Trigonal Ag2LaAs2 from first principles

This crystal was built from Mg2LaAs2 (P-3m1; itself a constructed crystal) by replacing Mg by Ag.

How was it computed?
We optimised the atoms and lattice with plane-wave r2SCAN in our DFT code, keeping the symmetry. For comparison we relaxed it with the hybrid HSE06 (our DFT code).

Computing times, on virtual CPUs of a shared AMD EPYC server
Method | k-points | One run
r2SCAN (our DFT code) | 11×11×6 | 60 s on 1 CPU
OFR2 (VASP) | 11×11×6 | not given
r2SCAN+SOC (our DFT code) | 11×11×6 | 62 s on 2 CPUs
HSE12 (our DFT code) | 9×9×5 | 53 s on 6 CPUs
HSE06 (our DFT code) | 9×9×5 | 50 s on 6 CPUs
One run is the wall time to compute the 5-atom cell from scratch, at fixed geometry with those k-points, plus any analysis of its bands, orbitals and charges, which differs between methods.

The plasma energy is the unscreened one, from the bands' slopes on the Fermi surface, which was sampled on a fine grid of its own, and not on the k-mesh. It is not the plasmon's energy, which is shifted by transitions between bands. Among metals that have been measured, Drude fits to optical data mostly come within 10% of such values for simple and noble metals. They are up to about 40% lower for transition metals and their compounds, and lower still for strongly correlated ones. The mean over directions is a root mean square. The resistivity is only the part that phonons cause in a perfect, ordered crystal, by the Boltzmann equation with harmonic phonons and no thermal expansion. In tests, half of 74 compounds measured 1.1 to 2 times r2SCAN's value, or 1.2 to 2.1 times PBEsol's, in part from their defects. A quarter measured more, carbides often several times as much, and a few about a third less than was computed. The mean over directions is the inverse of the mean conductivity, and is near a polycrystal's value. HSE06 tends to make a metal's bands too wide and its moments too large, so a GGA is often nearer to measurement.

Where are the atoms?
The crystal is trigonal (P-3m1). Its primitive cell in extended XYZ format, in Å:
5
Lattice="4.3852 0 0 -2.1926 3.7977 0 0 0 7.0064" pbc="T T T"
Ag 0 2.532 2.565
Ag 2.193 1.266 4.441
As 0 2.532 5.273
As 2.193 1.266 1.733
La 0 0 0

What does the calculation predict?
Property | Method and value
Formation energy (eV/atom) | r2SCAN gives −0.673, HSE06 gives −0.660
Volume per atom (Å³) | r2SCAN gives 23.34, HSE06 gives 23.37
Resistivity from phonons at 300 K (mean over directions), in μΩ cm | r2SCAN gives 25.8
Drude plasma energy (mean over directions), in eV | r2SCAN gives 4.12

It has no band gap in r2SCAN. It has none in HSE12 or HSE06 either.

What is known of its stability?
At 0 K, r2SCAN finds no imaginary vibration in a supercell of 160 atoms.